Relaxed structures from a DFT study of interstitial H in amorphous In-Ga-Zn oxide (In:Ga:Zn = 2:3:1)

They can include metastable forms and reference structures, such as a clean host or a free molecule. Learned potentials proposed many of the starting structures, and made any amorphous part.

A periodic cell (Ga36HIn24O102Zn12, charge -1), relaxed in r2SCAN:
175
Lattice="12.9451 0 0 0 12.9451 0 0 0 12.9451" pbc="T T T"
Ga 3.483 9.146 0.096
In 0.055 3.474 0.244
O 0.285 1.292 0.344
O 10.312 9.168 0.342
O 11.941 5.296 0.413
In 2.877 5.636 0.397
O 5.689 0.05 0.557
O 7.056 3.467 0.586
O 0.745 11.556 0.57
In 7.778 0.241 0.658
Ga 12.76 6.905 0.692
Zn 5.209 3.24 0.801
O 6.466 6.45 0.891
O 9.381 1.788 0.95
O 1.767 4.042 1.213
In 1.989 0.702 1.434
O 3.845 2.04 1.414
O 6.953 9.286 1.428
O 0.063 9.234 1.457
O 1.487 6.907 1.56
In 11.258 1.09 1.745
O 4.272 4.728 1.74
In 8.102 7.56 1.706
O 8.88 5.328 1.913
O 3.128 9.395 1.941
Ga 8.121 2.829 1.992
Ga 10.985 8.926 2.047
O 11.844 3.062 2.056
O 8.463 11.796 2.061
O 11.644 7.167 2.184
In 10.924 5.084 2.343
Ga 12.913 11.155 2.27
O 7.115 1.374 2.389
In 5.17 0.634 2.559
Ga 3.015 3.409 2.614
Ga 1.503 8.643 2.582
O 11.15 10.713 2.553
Zn 5.548 5.889 2.733
Ga 7.174 10.603 2.68
O 3.172 12.543 2.82
O 12.852 12.944 2.804
O 9.445 8.463 3
O 5.51 11.304 3.03
Ga 3.77 10.753 3.064
O 1.728 2.034 3.163
Zn 0.925 5.868 3.296
O 9.034 3.382 3.523
O 1.099 10.335 3.477
O 6.504 4.27 3.633
O 10.529 0.733 3.719
Zn 0.104 3.043 3.654
O 7.241 6.79 3.693
Ga 8.202 5.145 3.766
In 9.733 11.709 3.778
O 2.3 4.661 3.912
O 4.232 2.382 3.978
O 12.318 4.861 3.957
O 1.173 7.641 4.105
H 5.879 0.598 4.314
O 4.531 6.632 4.308
O 8.168 10.447 4.278
O 9.791 5.928 4.569
Ga 12.386 0.141 4.661
In 2.753 0.933 4.718
Ga 9.686 7.792 4.677
O 3.347 10.216 4.835
Ga 5.461 3.431 4.864
In 9.386 1.942 4.982
Ga 3.269 5.611 5.136
O 12.639 1.89 5.217
O 11.261 8.685 5.203
Ga 1.586 10.766 5.192
O 11.301 11.714 5.292
O 1.163 12.535 5.373
O 8.228 0.305 5.494
Ga 0.081 8.057 5.499
O 5.94 9.182 5.545
In 6.102 7.113 5.592
In 11.298 5.04 5.898
Ga 7.601 9.948 5.93
O 4.032 12.582 5.863
O 4.379 4.4 6.027
O 8.415 8.1 6.029
Ga 4.745 10.587 6.036
In 6.077 0.564 6.084
O 6.546 2.686 6.199
O 10.069 3.379 6.261
O 0.735 9.622 6.406
O 12.586 6.638 6.523
O 6.433 11.43 6.512
O 2.387 6.363 6.582
O 2.467 2.025 6.688
O 7.341 5.501 6.688
In 11.365 10.224 6.709
Ga 0.603 2.36 6.758
O 0.159 4.122 6.859
O 9.092 10.664 7.076
Ga 8.711 12.548 7.139
O 10.189 0.678 7.372
Ga 8.503 6.757 7.421
Zn 3.172 0.287 7.594
Zn 3.517 3.531 7.588
Ga 6.752 3.954 7.564
Ga 0.952 5.637 7.569
O 10.177 6.064 7.583
O 5.361 7.219 7.674
O 4.38 10.19 7.866
O 5.073 0.651 8.038
Zn 3.606 6.659 8.053
O 0.04 1.459 8.234
In 9.983 2.623 8.177
O 11.046 8.779 8.325
Zn 5.747 11.656 8.425
O 2.148 11.848 8.408
O 7.578 0.088 8.486
In 2.372 9.804 8.478
O 11.903 11.339 8.527
O 5.204 4.098 8.607
O 2.409 4.774 8.743
Ga 11.365 6.903 8.722
Zn 0.473 12.58 8.734
O 8.021 3.19 8.75
O 7.961 7.829 8.792
O 0.187 6.46 9.076
In 8.974 9.617 9.058
Zn 10.634 12.734 9.078
O 11.278 3.953 9.179
In 5.912 8.526 9.165
O 3.056 7.986 9.357
O 6.945 10.372 9.365
O 0.654 9.311 9.58
O 3.243 1.716 9.702
Ga 5.015 1.289 9.758
Ga 11.891 9.899 9.778
O 10.522 1.434 10.011
In 12.443 2.367 10.031
O 9.555 11.486 10.075
Ga 5.275 4.317 10.441
In 7.608 12.265 10.418
Ga 7.815 2.665 10.542
O 10.696 6.409 10.502
Ga 2.223 4.463 10.553
In 1.313 7.589 10.576
O 5.402 12.616 10.611
O 0.496 0.385 10.682
O 5.965 2.586 10.718
O 10.296 9.176 10.697
Ga 10.605 4.593 10.79
Ga 2.135 1.271 11.059
O 1.25 2.98 11.138
O 6.336 5.577 11.218
O 8.898 3.989 11.293
O 6.148 8.476 11.272
O 8.164 1.105 11.481
O 3.805 4.372 11.512
O 12.212 10.83 11.494
O 1.556 5.815 11.633
O 11.447 3.185 11.789
Ga 10.45 7.751 11.892
Zn 10.075 1.652 11.97
O 12.466 7.937 12.101
O 1.953 9.134 12.055
Ga 5.694 7.009 12.238
In 10.017 10.893 12.174
O 7.907 11.342 12.304
Ga 4.557 12.321 12.269
Ga 12.741 12.62 12.275
O 2.904 0.238 12.364
Ga 0.336 9.755 12.62
Zn 6.551 9.915 12.569
O 4.614 10.503 12.58
O 8.976 6.985 12.702
In 7.937 5.186 12.754
O 3.984 7.37 12.806
O 10.929 12.824 12.797

A periodic cell (Ga36HIn24O102Zn12, charge -1), relaxed in HSE06:
175
Lattice="12.9451 0 0 0 12.9451 0 0 0 12.9451" pbc="T T T"
Ga 3.478 9.128 0.087
In 0.059 3.449 0.249
O 10.319 9.177 0.323
O 0.314 1.28 0.357
O 11.981 5.279 0.416
In 2.866 5.616 0.382
O 7.082 3.491 0.598
O 0.736 11.536 0.556
O 5.684 12.913 0.57
In 7.764 0.222 0.658
Ga 12.775 6.901 0.675
Zn 5.244 3.25 0.868
O 6.483 6.439 0.913
O 9.375 1.752 0.953
O 1.779 4.018 1.196
In 2.029 0.74 1.423
O 3.867 2.033 1.429
O 0.063 9.219 1.438
O 1.492 6.899 1.544
O 6.956 9.285 1.458
O 4.265 4.736 1.741
In 8.1 7.557 1.712
In 11.243 1.077 1.755
O 8.908 5.304 1.919
O 3.136 9.385 1.928
Ga 8.137 2.806 1.982
O 11.829 3.042 2.041
Ga 10.984 8.911 2.025
O 8.434 11.807 2.087
O 11.643 7.159 2.15
Ga 12.914 11.156 2.249
O 7.062 1.391 2.321
In 10.943 5.087 2.307
In 5.16 0.601 2.552
Ga 3.017 3.417 2.625
Ga 1.502 8.642 2.555
O 11.163 10.684 2.554
Ga 7.156 10.607 2.705
Zn 5.545 5.89 2.756
O 3.167 12.548 2.8
O 12.81 12.934 2.801
O 9.451 8.441 2.985
Ga 3.74 10.753 3.062
O 5.487 11.293 3.05
O 1.726 2.038 3.16
Zn 0.921 5.878 3.303
O 1.138 10.357 3.422
O 8.993 3.347 3.535
Zn 0.081 3.026 3.645
O 10.493 0.72 3.716
O 6.49 4.291 3.659
O 7.269 6.789 3.692
Ga 8.209 5.127 3.754
In 9.75 11.682 3.752
O 2.317 4.697 3.904
O 12.304 4.855 3.925
O 4.209 2.404 3.984
O 1.137 7.664 4.078
H 5.877 0.65 4.298
O 8.182 10.444 4.28
O 4.563 6.639 4.354
O 9.769 5.915 4.594
Ga 12.38 0.13 4.658
In 2.74 0.949 4.718
Ga 9.642 7.776 4.67
O 3.326 10.235 4.835
Ga 5.447 3.434 4.873
In 9.392 1.933 4.992
Ga 3.288 5.612 5.147
O 12.632 1.875 5.212
O 11.198 8.666 5.214
Ga 1.556 10.757 5.162
O 11.279 11.719 5.286
O 1.159 12.529 5.35
O 8.191 0.351 5.531
Ga 0.025 8.059 5.463
O 5.93 9.21 5.532
In 6.154 7.151 5.584
O 4.028 12.615 5.844
In 11.304 5.038 5.882
Ga 7.585 9.973 5.927
O 4.362 4.39 6.036
O 8.37 8.086 6.033
Ga 4.727 10.614 6.024
In 6.054 0.581 6.075
O 6.515 2.694 6.213
O 10.095 3.362 6.258
O 0.621 9.649 6.316
O 12.613 6.615 6.473
O 6.426 11.451 6.49
O 2.41 6.361 6.601
O 2.442 2.019 6.68
O 7.328 5.509 6.726
In 11.381 10.227 6.69
Ga 0.588 2.364 6.756
O 0.15 4.124 6.826
O 9.077 10.666 7.074
Ga 8.679 12.549 7.145
O 10.15 0.677 7.393
Ga 8.525 6.739 7.417
Zn 3.183 0.301 7.589
Zn 3.494 3.562 7.603
Ga 6.74 3.95 7.578
Ga 0.954 5.624 7.567
O 10.204 6.07 7.569
O 5.43 7.314 7.694
O 4.347 10.276 7.838
Zn 3.623 6.917 7.943
O 5.079 0.655 8.037
O 0.014 1.477 8.236
In 9.988 2.624 8.175
O 11.063 8.793 8.318
Zn 5.782 11.632 8.414
O 7.558 0.032 8.516
O 11.898 11.347 8.519
O 2.157 11.915 8.495
O 5.202 4.12 8.62
O 8.025 3.171 8.745
O 2.296 4.682 8.737
Ga 11.356 6.913 8.731
In 2.465 9.914 8.673
Zn 0.451 12.602 8.735
O 8.078 7.793 8.835
O 0.182 6.497 9.046
In 9.021 9.631 9.037
Zn 10.62 12.737 9.082
O 11.273 3.94 9.187
In 6.082 8.434 9.263
O 3.064 8.033 9.395
O 6.98 10.327 9.367
O 0.677 9.333 9.582
O 3.261 1.715 9.732
Ga 5.024 1.27 9.759
Ga 11.91 9.91 9.766
O 10.525 1.44 10.014
In 12.438 2.368 10.041
O 9.559 11.48 10.085
Ga 5.268 4.306 10.45
In 7.613 12.244 10.439
Ga 7.819 2.657 10.538
Ga 2.201 4.45 10.546
O 10.701 6.398 10.505
In 1.301 7.585 10.556
O 5.416 12.603 10.618
O 0.488 0.393 10.693
O 5.973 2.58 10.701
O 10.319 9.175 10.682
Ga 10.601 4.582 10.788
Ga 2.133 1.264 11.06
O 1.239 2.966 11.149
O 6.326 5.565 11.24
O 8.891 3.992 11.286
O 6.206 8.437 11.334
O 8.16 1.098 11.48
O 3.786 4.384 11.491
O 12.218 10.831 11.484
O 1.561 5.825 11.613
O 11.445 3.183 11.795
Ga 10.452 7.754 11.882
Zn 10.075 1.637 11.971
O 1.952 9.127 12.043
O 12.466 7.93 12.09
In 10.04 10.892 12.156
Ga 5.69 6.979 12.277
O 7.932 11.335 12.312
Ga 4.552 12.295 12.26
Ga 12.751 12.622 12.285
O 2.913 0.232 12.363
O 4.607 10.47 12.531
Ga 0.335 9.749 12.607
Zn 6.557 9.92 12.607
O 8.999 6.974 12.724
In 7.952 5.189 12.754
O 3.985 7.352 12.819
O 10.944 12.817 12.805

A periodic cell (Ga36HIn24O102Zn12, charge -1), relaxed in r2SCAN:
175
Lattice="12.9451 0 0 0 12.9451 0 0 0 12.9451" pbc="T T T"
O 0.713 1.235 0.048
In 8.012 5.015 0.027
Ga 3.539 9.196 0.019
In 0.023 3.272 0.12
In 2.838 5.746 0.278
O 10.251 9.154 0.26
Ga 12.732 6.692 0.362
O 5.832 0.183 0.541
O 0.696 11.479 0.514
In 7.925 0.314 0.579
O 6.873 3.364 0.684
Zn 5.037 3.407 0.777
O 6.468 6.417 1.014
O 1.632 4.105 1.067
O 9.355 3.377 1.334
O 1.383 6.874 1.407
O 0.018 9.18 1.418
O 6.967 9.281 1.469
In 1.882 0.578 1.609
In 10.351 1.508 1.579
O 3.872 2.156 1.656
O 4.093 4.86 1.7
O 11.599 6.924 1.845
In 8.121 7.565 1.78
O 11.934 2.838 1.915
Ga 11.055 8.807 1.89
O 3.144 9.387 1.877
In 10.767 4.868 2.07
O 8.379 11.855 2.067
Ga 12.892 11.12 2.225
O 8.785 5.598 2.267
Ga 7.734 3.239 2.395
Ga 2.771 3.559 2.443
O 11.149 10.641 2.435
In 5.142 0.613 2.485
Ga 1.49 8.591 2.472
O 7.164 1.404 2.705
Zn 5.489 5.924 2.743
Ga 7.189 10.617 2.699
O 0.051 12.892 2.774
O 3.215 12.516 2.88
O 9.594 8.433 2.988
Ga 3.821 10.716 3.004
O 5.543 11.396 3.045
Zn 0.693 5.869 3.161
O 1.823 2.061 3.265
O 6.266 4.142 3.367
O 1.111 10.271 3.425
H 7.509 0.978 3.519
O 10.313 0.84 3.627
Zn 0.014 2.926 3.58
In 9.838 11.723 3.604
O 2.139 4.699 3.821
O 12.147 4.749 3.769
O 7.135 6.765 3.92
O 8.708 3.522 4.024
O 1.155 7.585 3.989
Ga 8.315 5.353 4.12
O 8.282 10.464 4.228
O 4.44 6.585 4.311
O 4.86 1.636 4.43
Ga 12.546 0.091 4.577
Ga 9.883 7.934 4.703
In 2.854 0.874 4.786
Ga 5.506 3.378 4.821
O 9.866 6.108 4.834
O 3.441 10.248 4.772
Ga 3.161 5.544 5.079
Ga 1.67 10.714 5.11
O 12.581 1.829 5.162
In 9.427 1.908 5.209
O 11.462 8.794 5.186
O 11.348 11.775 5.189
O 7.812 0.504 5.344
O 5.981 9.206 5.389
O 1.272 12.477 5.358
Ga 0.243 8.066 5.5
In 5.947 7.151 5.634
O 4.207 4.183 5.842
In 11.398 5.052 5.838
Ga 7.669 9.895 5.838
Ga 4.845 10.627 5.971
O 8.625 8.249 6.051
O 4.204 12.531 6.074
O 6.608 2.902 6.248
In 5.916 0.853 6.323
O 10.265 3.399 6.337
O 12.711 6.594 6.396
O 0.998 9.56 6.403
O 6.603 11.373 6.466
O 2.385 1.938 6.619
O 7.396 5.609 6.6
O 2.462 6.317 6.597
Ga 0.555 2.314 6.697
In 11.316 10.291 6.655
O 0.189 4.089 6.836
Ga 8.316 12.516 6.936
O 9.13 10.764 7.02
O 9.729 0.784 7.171
Ga 8.626 6.814 7.323
Ga 0.996 5.605 7.545
Zn 3.645 3.356 7.587
Ga 6.76 4.156 7.599
O 10.243 6.033 7.614
Zn 3.132 0.343 7.7
O 5.36 7.273 7.669
O 4.435 10.169 7.773
O 4.711 1.574 7.99
O 12.919 1.362 8.133
Zn 3.697 6.451 8.125
O 7.094 0.088 8.319
In 9.986 2.872 8.258
O 11.068 8.776 8.298
In 2.408 9.738 8.303
Zn 5.776 11.446 8.369
O 11.911 11.359 8.418
O 2.212 11.81 8.388
O 5.206 4.504 8.597
O 2.437 4.686 8.71
O 8.024 7.829 8.727
Zn 10.562 12.753 8.669
O 8.004 3.365 8.765
Ga 11.349 6.848 8.822
Zn 0.539 12.53 8.765
O 0.209 6.474 9.015
In 8.99 9.661 8.963
In 6.017 8.413 9.24
O 3.096 7.942 9.276
O 11.365 4.04 9.397
O 6.968 10.323 9.407
O 0.703 9.351 9.471
O 10.54 1.407 9.687
Ga 11.92 9.891 9.686
Ga 4.901 1.4 9.834
In 12.475 2.308 9.939
O 9.494 11.603 9.871
O 3.131 1.667 10.054
In 7.567 12.331 10.315
Ga 5.262 4.447 10.454
Ga 2.176 4.452 10.522
O 10.658 6.431 10.541
In 1.353 7.642 10.472
O 0.499 0.33 10.631
Ga 7.798 2.852 10.557
O 10.213 9.225 10.64
O 5.396 12.689 10.553
O 5.943 2.715 10.667
O 1.145 3.05 11.11
Ga 10.764 4.599 11.111
O 8.179 1.196 11.289
O 8.948 4.062 11.342
O 6.392 5.544 11.348
O 6.278 8.436 11.33
Ga 2.021 1.233 11.421
O 12.226 10.761 11.397
O 3.763 4.447 11.505
Zn 10.11 1.341 11.601
O 1.507 5.875 11.562
O 11.377 2.799 11.794
Ga 10.31 7.766 11.842
O 12.464 7.958 11.975
O 1.986 9.143 12.018
In 10.022 10.897 12.038
O 7.926 11.39 12.209
Ga 12.738 12.558 12.217
Ga 5.799 6.994 12.335
Ga 4.662 12.362 12.281
O 3.03 0.165 12.589
Ga 0.326 9.693 12.563
Zn 6.659 9.925 12.569
O 4.732 10.541 12.609
O 10.934 12.784 12.588
O 11.788 5.12 12.848
O 8.97 6.881 12.795
O 4.053 7.424 12.757

A periodic cell (Ga36HIn24O102Zn12, charge -1), relaxed in HSE06:
175
Lattice="12.9451 0 0 0 12.9451 0 0 0 12.9451" pbc="T T T"
In 8.019 5.014 0.034
Ga 3.531 9.196 0.006
O 0.711 1.235 0.062
In 0.002 3.262 0.124
In 2.818 5.755 0.265
O 10.24 9.161 0.251
Ga 12.732 6.691 0.355
O 0.676 11.477 0.506
O 5.84 0.183 0.551
In 7.931 0.298 0.564
O 6.867 3.392 0.691
Zn 5.035 3.447 0.814
O 6.493 6.421 1.039
O 1.607 4.109 1.065
O 9.319 3.443 1.376
O 1.376 6.877 1.396
O 0.017 9.184 1.406
O 6.997 9.28 1.48
In 1.876 0.575 1.615
In 10.264 1.563 1.585
O 3.878 2.175 1.67
O 4.061 4.895 1.69
O 11.6 6.937 1.83
In 8.154 7.577 1.762
O 11.891 2.831 1.9
Ga 11.056 8.815 1.875
O 3.135 9.397 1.858
O 8.395 11.849 2.043
In 10.778 4.895 2.052
Ga 12.897 11.114 2.219
O 8.832 5.657 2.306
Ga 7.685 3.251 2.416
Ga 2.757 3.568 2.43
O 11.158 10.64 2.438
In 5.145 0.632 2.482
Ga 1.486 8.589 2.459
O 7.156 1.407 2.714
Ga 7.207 10.63 2.695
Zn 5.49 5.924 2.77
O 0.068 12.874 2.793
O 3.228 12.525 2.859
O 9.613 8.434 2.999
Ga 3.84 10.726 2.962
O 5.555 11.403 3.01
O 1.815 2.058 3.247
Zn 0.704 5.863 3.17
O 6.177 4.097 3.331
O 1.112 10.262 3.415
H 7.487 0.996 3.536
O 10.22 0.874 3.618
Zn 12.925 2.893 3.561
In 9.855 11.75 3.572
O 2.151 4.699 3.821
O 12.14 4.739 3.753
O 7.122 6.721 3.963
O 1.143 7.592 3.976
O 8.626 3.541 4.062
Ga 8.362 5.381 4.129
O 8.303 10.5 4.22
O 4.85 1.635 4.432
O 4.447 6.573 4.356
Ga 12.607 0.055 4.6
Ga 9.924 7.941 4.709
O 3.476 10.254 4.721
In 2.862 0.883 4.762
Ga 5.485 3.375 4.829
O 9.891 6.121 4.877
Ga 3.163 5.527 5.093
Ga 1.712 10.684 5.086
O 12.609 1.796 5.157
In 9.373 1.915 5.219
O 11.487 8.805 5.221
O 11.356 11.783 5.174
O 7.753 0.535 5.371
O 5.998 9.186 5.361
O 1.325 12.446 5.353
Ga 0.266 8.065 5.51
In 5.952 7.148 5.661
In 11.422 5.036 5.838
Ga 7.683 9.877 5.804
O 4.184 4.161 5.854
Ga 4.863 10.618 5.931
O 8.653 8.255 6.047
O 4.234 12.534 6.049
O 6.569 2.921 6.275
O 10.289 3.373 6.324
In 5.889 0.885 6.359
O 12.741 6.571 6.368
O 1.069 9.537 6.388
O 6.629 11.325 6.455
O 2.384 1.912 6.593
O 7.396 5.627 6.647
O 2.472 6.301 6.611
In 11.285 10.313 6.649
Ga 0.565 2.305 6.692
O 0.199 4.078 6.829
Ga 8.275 12.499 6.922
O 9.14 10.766 7.018
O 9.682 0.773 7.164
Ga 8.666 6.809 7.307
Zn 3.128 0.289 7.634
Zn 3.633 3.351 7.608
Ga 6.759 4.169 7.623
Ga 1.003 5.591 7.552
O 10.274 6.029 7.608
O 5.394 7.309 7.709
O 4.381 10.196 7.697
O 4.667 1.554 8.024
O 0.003 1.378 8.147
Zn 3.703 6.507 8.118
In 9.991 2.869 8.246
O 7.047 0.044 8.309
O 11.069 8.785 8.298
In 2.402 9.747 8.298
Zn 5.783 11.36 8.337
O 11.903 11.363 8.406
O 2.208 11.814 8.426
O 5.212 4.52 8.618
O 2.416 4.661 8.718
O 8.108 7.811 8.738
Zn 10.534 12.749 8.654
O 8.02 3.362 8.759
Ga 11.349 6.852 8.829
Zn 0.532 12.537 8.786
O 0.204 6.479 9
In 9.01 9.672 8.95
O 3.061 7.956 9.263
In 6.14 8.324 9.307
O 11.349 4.027 9.398
O 6.973 10.277 9.404
O 0.698 9.345 9.459
O 10.56 1.41 9.66
Ga 11.927 9.894 9.673
Ga 4.887 1.399 9.863
In 12.474 2.317 9.941
O 9.466 11.601 9.854
O 3.161 1.773 10.172
In 7.542 12.323 10.303
Ga 7.803 2.85 10.547
Ga 2.176 4.434 10.53
Ga 5.258 4.445 10.47
O 10.663 6.427 10.544
In 1.346 7.64 10.454
O 0.506 0.342 10.648
O 10.213 9.229 10.635
O 5.39 12.699 10.584
O 5.956 2.725 10.651
O 1.111 3.064 11.125
Ga 10.753 4.592 11.106
O 8.182 1.186 11.243
O 8.937 4.064 11.347
O 6.381 5.552 11.362
O 6.306 8.411 11.371
O 12.233 10.752 11.381
Ga 2.014 1.241 11.456
O 3.758 4.478 11.508
O 1.508 5.885 11.547
Zn 10.112 1.323 11.574
O 11.363 2.801 11.79
Ga 10.317 7.768 11.836
O 12.452 7.955 11.976
O 1.979 9.134 12.01
In 10.017 10.892 12.014
O 7.926 11.393 12.19
Ga 12.728 12.552 12.211
Ga 4.658 12.366 12.302
Ga 5.794 6.98 12.374
O 10.923 12.755 12.534
O 3.022 0.154 12.615
Ga 0.323 9.69 12.55
Zn 6.658 9.931 12.587
O 4.73 10.54 12.608
O 8.99 6.868 12.801
O 4.055 7.427 12.771
O 11.786 5.116 12.858
